Relaxed crystal structures

Rb3LuF6 (Fm-3m), relaxed in r2SCAN:
{"group": "Fm-3m", "cell": {"a": 9.483}, "sites": [["Rb", "4a", 0, 0, 0], ["Rb", "8c", 0.25, 0.25, 0.25], ["Lu", "4b", 0.5, 0.5, 0.5], ["F", "24e", 0.2766, 0, 0]]}

RbLu2F7 (Cmmm), relaxed in r2SCAN:
{"group": "Cmmm", "cell": {"a": 6.868, "b": 11.14, "c": 4.274}, "sites": [["Rb", "2c", 0.5, 0, 0.5], ["Lu", "4i", 0, 0.1933, 0], ["F", "2a", 0, 0, 0], ["F", "4j", 0, 0.2062, 0.5], ["F", "8p", 0.3107, 0.1453, 0]]}

RbAlF4 (P4/mmm), relaxed in r2SCAN:
{"group": "P4/mmm", "cell": {"a": 3.658, "c": 6.267}, "sites": [["Al", "1a", 0, 0, 0], ["Rb", "1d", 0.5, 0.5, 0.5], ["F", "2f", 0, 0.5, 0], ["F", "2g", 0, 0, 0.2813]]}

RbHfF5 (P4/mmm), relaxed in r2SCAN:
{"group": "P4/mmm", "cell": {"a": 5.812, "c": 4.114}, "sites": [["Hf", "1a", 0, 0, 0], ["Rb", "1d", 0.5, 0.5, 0.5], ["F", "1b", 0, 0, 0.5], ["F", "4j", 0.2402, 0.2402, 0]]}

Rb2LiLuF6 (Fm-3m), relaxed in r2SCAN:
{"group": "Fm-3m", "cell": {"a": 8.464}, "sites": [["Li", "4a", 0, 0, 0], ["Rb", "8c", 0.25, 0.25, 0.25], ["Lu", "4b", 0.5, 0.5, 0.5], ["F", "24e", 0.2484, 0, 0]]}
